Relaxed point defects in VMg2Cu3O6 (C2/m)

Each is one defect in a periodic cell, named by the atoms that it adds and removes. Nearby atoms may have rearranged, and its site needn't be the most stable one. Unless it was free, the lattice is the bulk crystal's, which may come from another functional.

Cu in place of one O atom (Cu25Mg16O47V8, charge +3), loosely relaxed in r2SCAN+rVV10:
96
Lattice="-10.304 0 0.0044 1.7194 8.9143 -5.6719 1.7194 -8.9143 -5.6719" pbc="T T T"
O -0.188 0.007 -10.383
O -5.307 0.062 -10.359
O 2.638 -1.384 -10.326
O 2.601 1.374 -10.334
O -2.543 -1.042 -10.174
Cu -2.647 0.289 -8.696
Cu 0.031 -0.026 -8.567
Cu 0.016 3.046 -8.559
Cu -5.125 -3.035 -8.508
Cu 0.017 -3.034 -8.538
Cu -2.45 -2.052 -8.51
Cu -7.72 -1.436 -8.506
Cu -5.254 0.065 -8.539
Cu 2.579 1.423 -8.516
Cu -5.115 2.993 -8.519
Cu -2.5 2.613 -8.259
O -2.597 1.28 -6.926
O -2.44 4.412 -6.758
O -5.178 -5.9 -6.651
O -0.082 -5.825 -6.729
O -7.593 -4.467 -6.695
O -2.421 -4.396 -6.743
O -5.229 -3.1 -6.703
O -0.039 -3.075 -6.723
O -7.768 -1.395 -6.691
O -2.627 -1.435 -6.73
O -5.03 -0.004 -6.737
O 0.165 -0.023 -6.75
O -7.758 1.38 -6.696
O -5.206 3.091 -6.706
O -0.043 3.078 -6.745
O -7.586 4.469 -6.702
O -0.05 5.817 -6.71
O -5.181 5.921 -6.637
Mg -6.165 -7.398 -5.803
Mg -3.392 -5.806 -5.79
Mg -0.842 1.455 -5.761
Mg -0.866 -7.406 -5.689
Mg 1.688 -5.946 -5.669
V -6.051 -4.421 -5.669
V -0.815 -4.427 -5.682
Mg -3.423 -2.984 -5.687
Mg 1.723 -2.957 -5.682
Mg -6.019 -1.477 -5.685
Mg -0.838 -1.479 -5.694
V -3.438 -0.074 -5.745
V -8.574 -0.002 -5.67
Mg -5.991 1.475 -5.666
Mg -8.567 2.953 -5.696
V -6.033 4.442 -5.694
V -0.801 4.423 -5.661
Mg -3.416 5.816 -5.694
Mg -8.565 5.952 -5.667
Mg -0.815 7.381 -5.661
Mg -3.441 2.949 -5.647
Mg -6.029 7.468 -5.617
O -6.804 -5.864 -4.661
O -1.691 -5.846 -4.698
O -4.39 -4.453 -4.667
O 0.742 -4.451 -4.657
O -1.637 -3.069 -4.664
O -4.239 -1.403 -4.706
O 0.93 -1.38 -4.656
O -1.852 0.014 -4.717
O -4.197 1.352 -4.693
O 0.916 1.386 -4.693
O -1.644 3.034 -4.71
O -4.394 4.435 -4.66
O 0.749 4.442 -4.656
O -1.67 5.83 -4.682
O -6.79 -3.097 -4.608
O -6.98 0.001 -4.626
O -6.784 3.1 -4.632
O -6.788 5.855 -4.642
Cu -4.268 -4.074 -2.885
Cu -4.293 -1.433 -2.899
Cu -1.755 0.04 -2.887
Cu -4.316 1.411 -2.857
Cu 0.773 1.468 -2.892
Cu -1.712 2.971 -2.879
Cu -4.265 4.41 -2.866
Cu -9.44 -4.415 -2.84
Cu -6.881 -2.983 -2.789
Cu -1.699 -2.997 -2.85
Cu 0.86 -1.454 -2.845
Cu -6.817 0.078 -2.804
Cu -6.853 2.996 -2.812
Cu -9.436 4.415 -2.836
O -4.341 -1.521 -1.071
O -1.66 -0.018 -1.057
O -9.615 1.402 -1.082
O -9.514 -1.366 -1.029
O -4.43 1.407 -0.994
O -6.725 0.073 -0.949
V -5.035 -0.145 -0.235
V -0.057 -0.003 -0.045

Cu in place of one O atom (Cu25Mg16O47V8, charge +2, atomic moments summing to 0.8 μB), relaxed in r2SCAN+rVV10:
96
Lattice="-10.304 0 0.0044 1.7194 8.9143 -5.6719 1.7194 -8.9143 -5.6719" pbc="T T T"
O -2.445 -1.3 -10.386
O 2.662 -1.387 -10.304
O -5.259 0.02 -10.336
O -0.147 0.012 -10.346
O 2.633 1.373 -10.316
Cu -1.343 1.306 -9.392
Cu -2.486 -1.205 -8.565
Cu -5.201 -3.002 -8.499
Cu 0.063 -3.017 -8.527
Cu -7.687 -1.466 -8.487
Cu 0.19 -0.308 -8.514
Cu -5.178 0.008 -8.521
Cu -7.71 1.439 -8.497
Cu -5.278 3.116 -8.501
Cu 0.069 3.129 -8.53
Cu -2.547 4.246 -8.532
Cu -3.335 1.72 -8.365
O -0.074 -5.838 -6.695
O -7.585 -4.458 -6.689
O -2.417 -4.375 -6.731
O -5.219 -3.091 -6.694
O -0.028 -3.071 -6.712
O -7.744 -1.396 -6.673
O -2.599 -1.347 -6.745
O -5.028 0.017 -6.709
O 0.174 -0.04 -6.705
O -7.764 1.384 -6.684
O -2.622 1.411 -6.654
O -5.206 3.084 -6.68
O -0.019 3.069 -6.719
O -2.431 4.4 -6.707
O -7.584 4.461 -6.691
O -0.034 5.831 -6.699
O -5.196 5.883 -6.659
O -5.202 -5.911 -6.645
Mg -3.403 -5.811 -5.826
Mg -6.137 -7.39 -5.715
Mg -0.843 -7.416 -5.685
Mg 1.697 -5.93 -5.675
V -0.821 -4.4 -5.701
Mg -8.56 -2.96 -5.666
Mg -3.415 -2.935 -5.702
Mg -5.984 -1.461 -5.657
Mg -0.835 -1.471 -5.661
V -8.559 0.004 -5.658
V -3.393 0.022 -5.723
Mg -0.828 1.471 -5.709
Mg -8.569 2.969 -5.661
V -0.836 4.422 -5.698
V -6.027 4.454 -5.652
Mg -8.575 5.937 -5.658
Mg -3.422 5.86 -5.664
V -6.014 -4.405 -5.632
Mg -5.993 1.487 -5.65
Mg -3.426 2.964 -5.586
Mg -6.025 7.433 -5.633
Mg -0.799 7.382 -5.634
O -1.708 -5.876 -4.68
O -4.394 -4.466 -4.672
O -1.64 -3.074 -4.655
O -4.209 -1.394 -4.697
O -1.816 -0.002 -4.657
O 0.933 1.376 -4.666
O -1.658 5.835 -4.669
O -6.843 -5.84 -4.639
O 0.729 -4.447 -4.647
O -6.785 -3.081 -4.605
O 0.944 -1.397 -4.641
O -6.976 0 -4.621
O -4.241 1.375 -4.623
O -6.798 3.092 -4.617
O -1.605 3.065 -4.644
O -4.405 4.454 -4.647
O 0.747 4.451 -4.649
O -6.798 5.849 -4.63
Cu -4.205 -1.437 -2.904
Cu 0.821 1.464 -2.86
Cu -4.263 4.478 -2.855
Cu 0.857 -4.429 -2.834
Cu -6.93 -3.002 -2.798
Cu -1.699 -2.991 -2.84
Cu -9.42 -1.454 -2.825
Cu -1.718 -0.026 -2.844
Cu -6.857 0.088 -2.809
Cu -4.377 1.369 -2.811
Cu -6.899 2.979 -2.801
Cu -1.668 2.996 -2.833
Cu -9.424 4.434 -2.831
O -4.261 -1.525 -1.098
O -9.506 -1.378 -1.013
O -1.628 -0.024 -1.022
O -6.761 0.074 -0.969
O -9.578 1.392 -1.046
O -4.415 1.384 -0.968
V -5.097 -0.196 -0.298
V -0.029 0 -0.026

Cu in place of one V atom (Cu25Mg16O48V7, charge -1, atomic moments summing to 0.8 μB), loosely relaxed in r2SCAN+rVV10:
96
Lattice="-10.304 0 0.0044 1.7194 8.9143 -5.6719 1.7194 -8.9143 -5.6719" pbc="T T T"
O 2.598 -1.47 -10.303
O -2.516 -1.397 -10.33
O -5.183 -0.002 -10.292
O -0.147 -0.001 -10.311
O -2.516 1.396 -10.329
O 2.591 1.48 -10.296
Cu -5.156 -3.003 -8.493
Cu 0.002 -3.002 -8.513
Cu -7.703 -1.422 -8.514
Cu -2.589 -1.446 -8.518
Cu -5.17 0 -8.504
Cu 0.001 0.001 -8.507
Cu -7.711 1.432 -8.508
Cu -2.592 1.444 -8.517
Cu -5.158 2.998 -8.493
Cu 0.006 2.999 -8.511
O -5.211 -5.837 -6.693
O -0.079 -5.804 -6.718
O -7.604 -4.451 -6.692
O -2.459 -4.452 -6.697
O -5.206 -3.057 -6.681
O -0.054 -3.054 -6.699
O -7.783 -1.379 -6.696
O -2.639 -1.383 -6.704
O -5.028 0 -6.686
O 0.12 0.001 -6.696
O -7.785 1.379 -6.69
O -2.638 1.384 -6.702
O -5.205 3.054 -6.68
O -0.052 3.055 -6.696
O -7.603 4.447 -6.692
O -2.457 4.451 -6.697
O -5.208 5.834 -6.694
O -0.077 5.806 -6.718
Mg -6.038 -7.451 -5.672
Mg -0.825 -7.451 -5.673
Mg 1.719 -5.974 -5.675
Mg -3.432 -5.94 -5.674
V -6.017 -4.474 -5.67
V -0.847 -4.472 -5.672
Mg -3.431 -2.973 -5.674
Mg 1.72 -2.965 -5.68
Mg -6.007 -1.486 -5.666
Mg -0.856 -1.486 -5.681
V -3.431 -0.001 -5.673
V 1.721 -0.001 -5.675
Mg -6.007 1.485 -5.663
Mg -0.856 1.486 -5.679
Mg -8.582 2.966 -5.669
Mg -3.431 2.972 -5.672
V -6.017 4.473 -5.674
V -0.847 4.473 -5.676
Mg -3.431 5.939 -5.674
Mg 1.722 5.973 -5.676
Mg -6.037 7.449 -5.673
Mg -0.825 7.451 -5.675
O -1.655 -5.834 -4.652
O -4.404 -4.452 -4.651
O 0.742 -4.446 -4.657
O -1.658 -3.055 -4.665
O 0.923 -1.38 -4.654
O -1.833 -0.001 -4.66
O 0.922 1.378 -4.651
O -1.656 3.057 -4.664
O 0.743 4.45 -4.656
O -4.403 4.451 -4.652
O -1.652 5.836 -4.653
O -6.786 -5.806 -4.627
O -6.81 -3.056 -4.649
O -4.224 -1.384 -4.643
O -6.981 -0.001 -4.648
O -4.223 1.382 -4.642
O -6.809 3.055 -4.647
O -6.784 5.803 -4.627
Cu -1.705 -3 -2.852
Cu -1.707 3.003 -2.852
Cu -9.441 -4.452 -2.837
Cu -4.288 -4.459 -2.839
Cu -6.872 -2.999 -2.835
Cu -4.271 -1.443 -2.828
Cu 0.85 -1.435 -2.836
Cu -6.863 -0.002 -2.837
Cu -1.695 0 -2.842
Cu -4.273 1.443 -2.828
Cu 0.843 1.426 -2.834
Cu -6.867 3.001 -2.834
Cu -9.44 4.452 -2.837
Cu -4.289 4.458 -2.839
O -1.679 0.001 -1.054
O -9.453 -1.48 -1.049
O -4.347 -1.396 -1.017
O -6.715 0 -1.033
O -4.346 1.397 -1.016
O -9.459 1.469 -1.045
V -5.15 0 0
Cu 0.001 0.001 -0.004

Mg in place of one O atom (Cu24Mg17O47V8, charge +2), relaxed in r2SCAN+rVV10:
96
Lattice="-10.304 0 0.0044 1.7194 8.9143 -5.6719 1.7194 -8.9143 -5.6719" pbc="T T T"
O -2.461 -1.321 -10.383
O 2.657 -1.386 -10.306
O -5.283 -0.006 -10.338
O -0.164 0.035 -10.298
O 2.619 1.379 -10.33
Mg -0.969 1.526 -9.199
Cu -2.525 -1.292 -8.56
Cu -2.531 -4.422 -8.521
Cu 0.042 -3.087 -8.525
Cu -5.216 -3.002 -8.496
Cu -7.655 -1.474 -8.488
Cu 0.222 -0.517 -8.505
Cu -5.2 -0.026 -8.523
Cu -7.712 1.45 -8.509
Cu -3.288 1.582 -8.494
Cu -5.228 3.093 -8.496
Cu 0.346 3.468 -8.504
Cu -2.592 4.205 -8.536
O -5.237 -5.914 -6.653
O -0.1 -5.832 -6.695
O -7.612 -4.449 -6.694
O -2.423 -4.377 -6.719
O -5.231 -3.088 -6.692
O -0.043 -3.082 -6.706
O -7.752 -1.389 -6.678
O -2.609 -1.369 -6.742
O -5.036 0.012 -6.713
O 0.154 -0.029 -6.724
O -7.771 1.385 -6.695
O -2.613 1.396 -6.695
O -5.209 3.082 -6.677
O -0.008 3.075 -6.732
O -2.433 4.4 -6.72
O -7.58 4.466 -6.687
O -5.196 5.874 -6.658
O -0.046 5.852 -6.697
Mg -3.437 -5.808 -5.869
V -3.397 0.028 -5.753
Mg -6.13 -7.392 -5.668
Mg -0.846 -7.431 -5.726
Mg 1.689 -5.928 -5.694
V -0.83 -4.394 -5.701
Mg -8.565 -2.957 -5.67
Mg -3.438 -2.934 -5.691
Mg -5.985 -1.466 -5.651
Mg -0.846 -1.466 -5.664
V -8.559 0.01 -5.671
Mg -5.994 1.485 -5.653
Mg -0.831 1.472 -5.685
Mg -8.571 2.974 -5.655
V -0.842 4.427 -5.723
Mg -8.581 5.938 -5.66
Mg -3.423 5.856 -5.67
V -6.03 -4.413 -5.611
Mg -3.423 2.954 -5.612
V -6.019 4.444 -5.635
Mg -6.041 7.42 -5.646
Mg -0.812 7.398 -5.61
O -4.409 -4.472 -4.679
O -4.214 -1.385 -4.688
O 0.93 -1.396 -4.657
O -1.825 -0.001 -4.666
O 0.93 1.375 -4.669
O -1.61 3.065 -4.657
O 0.74 4.455 -4.654
O -1.668 5.832 -4.666
O -1.767 -5.939 -4.622
O -6.873 -5.822 -4.641
O 0.717 -4.454 -4.64
O -6.802 -3.068 -4.606
O -1.652 -3.076 -4.649
O -6.988 0.002 -4.626
O -4.235 1.376 -4.636
O -6.803 3.084 -4.617
O -4.399 4.447 -4.643
O -6.801 5.843 -4.628
Cu -4.195 -1.414 -2.892
Cu -1.73 -0.042 -2.853
Cu 0.829 1.46 -2.859
Cu -9.374 -4.408 -2.831
Cu -6.93 -3.011 -2.797
Cu -1.71 -2.91 -2.838
Cu -9.438 -1.45 -2.839
Cu -6.878 0.098 -2.811
Cu -4.378 1.354 -2.819
Cu -6.944 2.968 -2.805
Cu -1.676 3.002 -2.84
Cu -9.441 4.462 -2.836
O -4.263 -1.5 -1.081
O -9.514 -1.383 -1.027
O -1.636 -0.032 -1.031
O -6.787 0.066 -0.97
O -9.571 1.387 -1.042
O -4.433 1.377 -0.961
V -5.141 -0.198 -0.28
V -0.029 0.002 -0.031

Mg in place of one O atom (Cu24Mg17O47V8, charge +4), loosely relaxed in r2SCAN+rVV10:
96
Lattice="-10.304 0 0.0044 1.7194 8.9143 -5.6719 1.7194 -8.9143 -5.6719" pbc="T T T"
O -0.176 0.001 -10.356
O 2.64 -1.39 -10.333
O -5.309 0.085 -10.343
O 2.591 1.378 -10.332
O -2.563 -0.982 -10.085
Cu 0.116 -3.101 -8.56
Cu -2.232 -2.321 -8.598
Cu 0.122 0.008 -8.565
Cu 0.045 3.047 -8.56
Cu -5.168 -3.047 -8.536
Cu 2.567 -1.443 -8.518
Cu -5.479 0.11 -8.519
Cu 2.524 1.436 -8.518
Cu -5.061 3.007 -8.526
Mg -2.934 0.021 -8.278
Cu -2.389 2.619 -8.144
O -2.614 -1.366 -6.875
O -2.406 -4.416 -6.775
O -4.969 0.023 -6.757
O 0.172 0.004 -6.751
O -2.616 1.34 -6.798
O -2.426 4.395 -6.794
O -5.175 -5.887 -6.665
O -0.085 -5.829 -6.73
O -7.583 -4.465 -6.7
O -5.245 -3.082 -6.735
O -0.017 -3.089 -6.75
O -7.779 -1.379 -6.701
O -7.765 1.382 -6.703
O -5.189 3.09 -6.712
O -0.031 3.079 -6.748
O -7.582 4.467 -6.722
O -0.05 5.815 -6.743
O -5.18 5.929 -6.645
Mg -6.17 -7.393 -5.847
Mg -3.398 -5.784 -5.78
Mg -3.41 -2.94 -5.823
Mg -0.85 -1.48 -5.8
Mg -0.882 -7.405 -5.7
Mg 1.688 -5.937 -5.671
V -6.043 -4.407 -5.665
V -0.819 -4.425 -5.676
Mg 1.727 -2.957 -5.696
Mg -6.017 -1.472 -5.732
Mg -6.015 1.496 -5.708
Mg -0.827 1.466 -5.745
Mg -8.554 2.952 -5.704
Mg -3.428 2.962 -5.652
V -0.772 4.428 -5.66
V -6.038 4.456 -5.715
Mg -3.401 5.784 -5.745
Mg -8.56 5.962 -5.7
Mg -0.813 7.38 -5.674
V -8.574 -0.009 -5.63
Mg -6.026 7.479 -5.598
V -3.467 -0.001 -5.541
O -6.777 -5.858 -4.668
O -1.686 -5.83 -4.694
O -4.374 -4.388 -4.713
O 0.743 -4.441 -4.665
O -1.653 -3.041 -4.719
O -4.232 -1.413 -4.71
O 0.915 -1.374 -4.665
O -1.836 -0.015 -4.712
O 0.925 1.394 -4.685
O -1.631 3.048 -4.704
O -4.383 4.436 -4.676
O 0.767 4.452 -4.668
O -6.787 5.85 -4.662
O -1.661 5.824 -4.707
O -6.79 -3.076 -4.618
O -6.955 0.003 -4.635
O -4.234 1.372 -4.627
O -6.774 3.105 -4.644
Cu 0.856 -4.421 -2.858
Cu -4.259 -4.091 -2.924
Cu -1.713 -2.983 -2.893
Cu -4.303 -1.476 -2.888
Cu -1.73 -0.038 -2.881
Cu 0.763 1.471 -2.888
Cu -1.694 3.003 -2.875
Cu -4.279 4.263 -2.886
Cu -6.87 -2.955 -2.799
Cu 0.838 -1.441 -2.849
Cu -6.815 0.057 -2.802
Cu -4.443 1.47 -2.792
Cu -6.824 3.001 -2.822
Cu -9.419 4.427 -2.844
O -1.667 -0.019 -1.054
O -9.634 1.406 -1.081
O -4.357 -1.506 -1.049
O -9.511 -1.348 -1.03
O -6.728 0.054 -0.94
O -4.473 1.4 -0.928
V -5.052 -0.164 -0.162
V -0.065 0.006 -0.038

V in place of one O atom (Cu24Mg16O47V9, charge +1), loosely relaxed in r2SCAN+rVV10:
96
Lattice="-10.304 0 0.0044 1.7194 8.9143 -5.6719 1.7194 -8.9143 -5.6719" pbc="T T T"
O 2.633 -1.375 -10.313
O -5.274 -0.003 -10.335
O 2.666 1.407 -10.305
O -2.642 -1.516 -10.235
O 0.07 0.054 -10.233
V -1.689 -0.028 -10.059
Cu -2.626 1.64 -8.588
Cu -2.582 -4.417 -8.499
Cu -5.148 -3.053 -8.5
Cu 0.018 -3.027 -8.507
Cu 2.559 -1.439 -8.506
Cu -5.085 0.07 -8.531
Cu -7.7 1.457 -8.492
Cu -5.074 2.989 -8.503
Cu -0.103 2.984 -8.508
Cu -2.579 4.395 -8.501
Cu -2.803 -1.683 -8.416
Cu 0.294 0.105 -8.418
O -0.036 -5.794 -6.684
O -7.585 -4.453 -6.691
O -2.441 -4.392 -6.687
O -5.209 -3.088 -6.694
O -0.057 -3.044 -6.692
O -7.79 -1.38 -6.694
O -5.024 0.015 -6.718
O -7.794 1.405 -6.686
O -2.641 1.396 -6.697
O -5.228 3.091 -6.699
O -0.085 3.071 -6.687
O -2.473 4.445 -6.69
O -7.621 4.457 -6.684
O -0.073 5.844 -6.683
O -5.233 5.861 -6.679
O -5.169 -5.913 -6.632
O -2.614 -1.4 -6.647
O 0.113 0.021 -6.63
Mg -6.096 -7.399 -5.65
Mg -0.787 -7.357 -5.663
Mg -8.586 -5.909 -5.656
Mg -3.409 -5.845 -5.655
V -0.845 -4.405 -5.659
Mg 1.724 -2.958 -5.683
Mg -5.993 -1.466 -5.693
V -8.583 0.011 -5.655
V -3.408 0.043 -5.742
Mg -6.007 1.488 -5.675
Mg -3.444 2.986 -5.657
Mg 1.702 2.978 -5.671
V -6.038 4.427 -5.662
V -0.866 4.454 -5.672
Mg -3.456 5.91 -5.689
Mg 1.692 5.931 -5.654
Mg -6.1 7.382 -5.664
Mg -0.844 7.417 -5.673
V -6.019 -4.418 -5.639
Mg -3.435 -2.939 -5.624
Mg -0.853 -1.464 -5.64
Mg -0.865 1.499 -5.63
O -4.259 -1.363 -4.676
O -6.976 0.007 -4.686
O -4.25 1.423 -4.692
O -1.689 5.867 -4.653
O -6.818 -5.829 -4.641
O -1.65 -5.825 -4.648
O -4.41 -4.434 -4.638
O 0.75 -4.426 -4.64
O -6.8 -3.065 -4.635
O -1.638 -3.055 -4.622
O 0.939 -1.383 -4.638
O -1.851 0.02 -4.638
O 0.934 1.402 -4.631
O -6.813 3.08 -4.619
O -1.673 3.082 -4.633
O -4.437 4.46 -4.638
O 0.718 4.451 -4.641
O -6.851 5.83 -4.638
Cu -4.224 -1.506 -2.89
Cu -7.089 -0.011 -2.896
Cu -4.155 1.595 -2.911
Cu -9.44 -4.415 -2.825
Cu -6.928 -3.025 -2.822
Cu -1.738 -2.988 -2.818
Cu 0.843 -1.464 -2.832
Cu -1.731 0.01 -2.829
Cu 0.849 1.475 -2.826
Cu -6.9 3.012 -2.795
Cu -1.722 3.048 -2.823
Cu 0.853 4.436 -2.831
O -4.323 -1.452 -1.07
O -7.005 0.002 -1.077
O -4.233 1.605 -1.087
O -9.567 -1.392 -1.02
O -1.632 0.02 -1.013
V -5.234 0.135 -1.016
O -9.556 1.403 -1.017
V -0.025 0.006 -0.007

V in place of one O atom (Cu24Mg16O47V9, charge +3, atomic moments summing to 1.6 μB), loosely relaxed in r2SCAN+rVV10:
96
Lattice="-10.304 0 0.0044 1.7194 8.9143 -5.6719 1.7194 -8.9143 -5.6719" pbc="T T T"
V 3.401 0 -11.339
O 2.653 -1.378 -10.297
O -5.25 0.027 -10.338
O 2.657 1.396 -10.298
O -2.623 -1.512 -10.212
O 0.046 0.032 -10.213
V -1.709 -0.011 -10.002
Cu -2.57 -4.418 -8.513
Cu -5.135 -3.058 -8.502
Cu 0.019 -3.023 -8.5
Cu 2.567 -1.458 -8.493
Cu -5.067 0.1 -8.534
Cu -7.699 1.452 -8.49
Cu -2.69 1.81 -8.526
Cu -5.091 3.003 -8.512
Cu -0.126 3 -8.521
Cu -2.575 4.421 -8.507
Cu -2.781 -1.712 -8.4
Cu 0.299 0.035 -8.406
O -0.064 -5.807 -6.678
O -7.588 -4.457 -6.69
O -2.425 -4.364 -6.708
O -5.211 -3.092 -6.696
O -0.055 -3.05 -6.684
O -7.785 -1.386 -6.683
O -5.006 0.017 -6.721
O -7.791 1.393 -6.688
O -2.62 1.385 -6.696
O -5.223 3.09 -6.707
O -0.095 3.077 -6.701
O -7.612 4.458 -6.69
O -2.459 4.45 -6.696
O -0.071 5.842 -6.674
O -5.223 5.876 -6.673
O -5.171 -5.913 -6.641
O -2.604 -1.394 -6.639
O 0.118 0.007 -6.623
Mg -6.159 -7.375 -5.723
Mg 1.701 -5.919 -5.656
Mg -3.401 -5.789 -5.733
V -6.035 -4.399 -5.664
V -0.833 -4.393 -5.658
Mg -8.579 -2.954 -5.664
Mg -5.99 -1.457 -5.686
V -3.401 0.038 -5.728
Mg -6 1.487 -5.674
Mg -3.441 2.988 -5.671
Mg 1.706 2.974 -5.687
V -6.039 4.427 -5.669
Mg -3.457 5.892 -5.674
Mg 1.703 5.932 -5.662
Mg -0.811 -7.369 -5.646
Mg -3.43 -2.942 -5.624
Mg -0.85 -1.464 -5.617
V -8.574 0.012 -5.649
Mg -0.858 1.494 -5.636
V -0.859 4.445 -5.641
Mg -6.089 7.392 -5.649
Mg -0.828 7.406 -5.648
O -1.699 -5.846 -4.657
O -4.251 -1.371 -4.68
O -6.973 0.009 -4.674
O -4.235 1.414 -4.691
O -6.816 -5.836 -4.646
O -4.412 -4.448 -4.642
O 0.739 -4.436 -4.637
O -6.788 -3.079 -4.624
O -1.64 -3.07 -4.608
O 0.947 -1.383 -4.625
O -1.863 0.022 -4.622
O 0.938 1.401 -4.639
O -6.808 3.085 -4.626
O -1.67 3.083 -4.627
O -4.434 4.448 -4.644
O 0.718 4.447 -4.643
O -6.841 5.829 -4.637
O -1.689 5.863 -4.646
Cu -4.167 -1.564 -2.9
Cu -7.149 0.019 -2.882
Cu -4.145 1.662 -2.913
Cu -9.438 -4.421 -2.825
Cu -6.936 -3.028 -2.815
Cu -1.745 -3.01 -2.806
Cu -9.437 -1.454 -2.817
Cu -1.725 0.018 -2.816
Cu 0.825 1.47 -2.841
Cu -6.907 3.017 -2.805
Cu -1.759 3.033 -2.817
Cu -9.443 4.422 -2.828
V -5.199 0.062 -1.239
O -4.314 -1.455 -1.071
O -6.95 0.033 -1.057
O -4.288 1.565 -1.08
O -9.556 -1.375 -1.012
O -1.643 0.011 -0.998
O -9.6 1.4 -1.036

V in place of one O atom (Cu24Mg16O47V9, charge +5), loosely relaxed in r2SCAN+rVV10:
96
Lattice="-10.304 0 0.0044 1.7194 8.9143 -5.6719 1.7194 -8.9143 -5.6719" pbc="T T T"
O -2.498 -1.316 -10.372
O -5.298 0.038 -10.36
O 2.653 -1.38 -10.329
O 2.588 1.371 -10.318
O -0.166 -0.064 -10.246
V -0.636 1.09 -8.947
Cu 0.033 -3.343 -8.583
Cu -2.606 -1.255 -8.554
Cu -2.971 1.505 -8.575
Cu -7.705 -4.435 -8.465
Cu -5.164 -3.024 -8.522
Cu -7.535 -1.438 -8.502
Cu 0.401 -1.046 -8.494
Cu -5.159 0.068 -8.547
Cu -7.714 1.411 -8.496
Cu -5.084 3.02 -8.495
Cu -2.59 4.388 -8.48
Cu 0.168 3.397 -8.416
O -0.245 0.371 -7.342
O 0.011 -2.924 -6.793
O -5.203 -3.115 -6.715
O -2.634 -1.359 -6.735
O -7.765 -1.312 -6.69
O -5.032 0.038 -6.729
O -7.786 1.346 -6.679
O -2.715 1.45 -6.682
O -5.184 3.117 -6.689
O -2.435 4.423 -6.669
O -7.59 4.453 -6.707
O -0.044 5.82 -6.732
O -5.206 5.874 -6.675
O -5.199 -5.89 -6.649
O -0.136 -5.826 -6.621
O -2.419 -4.481 -6.632
O -7.619 -4.443 -6.647
O -0.011 3.128 -6.629
V -0.745 -4.236 -5.894
Mg -6.199 -7.367 -5.768
Mg -0.852 -7.459 -5.731
Mg -3.454 -5.886 -5.685
Mg -3.425 -2.951 -5.666
Mg -5.929 -1.489 -5.718
Mg -0.908 -1.396 -5.692
V -3.432 0.066 -5.735
Mg -0.889 1.548 -5.708
Mg -5.94 1.551 -5.691
V -6.016 4.476 -5.667
Mg 1.721 5.943 -5.707
Mg -6.077 7.426 -5.664
Mg -0.795 7.372 -5.726
Mg 1.675 -5.925 -5.614
V -6.013 -4.415 -5.649
Mg -8.521 -2.905 -5.644
Mg -8.564 3.005 -5.63
Mg -3.442 2.997 -5.582
V -0.838 4.446 -5.644
Mg -3.445 5.868 -5.644
V -8.348 0.063 -5.499
O 0.883 -1.29 -4.779
O 0.646 -4.407 -4.67
O -1.607 -3.099 -4.695
O -4.202 -1.373 -4.695
O -1.801 0.052 -4.704
O 0.901 1.356 -4.729
O -6.826 5.857 -4.656
O -1.67 5.891 -4.689
O -6.83 -5.843 -4.632
O -4.421 -4.465 -4.625
O -6.772 -3.034 -4.627
O -6.861 0.026 -4.587
O -4.228 1.37 -4.593
O -6.797 3.078 -4.63
O -1.645 3.088 -4.601
O -4.442 4.47 -4.595
O 0.728 4.499 -4.603
O -1.97 -6.372 -4.321
Cu -1.676 -3.003 -2.875
Cu -4.259 -1.439 -2.9
Cu 0.801 -1.333 -2.92
Cu -1.72 0.02 -2.881
Cu 0.752 1.415 -2.899
Cu 0.804 -4.417 -2.85
Cu -6.828 -3 -2.814
Cu -6.865 0.138 -2.775
Cu -4.38 1.373 -2.773
Cu -6.84 3 -2.807
Cu -1.745 2.986 -2.785
Cu -4.269 4.379 -2.79
O -4.311 -1.48 -1.091
O -9.542 -1.34 -1.081
O -1.665 -0.02 -1.051
O -9.642 1.424 -1.074
O -6.82 0.081 -0.955
O -4.445 1.355 -0.908
V -5.194 -0.208 -0.276
V -0.038 0.002 -0.036
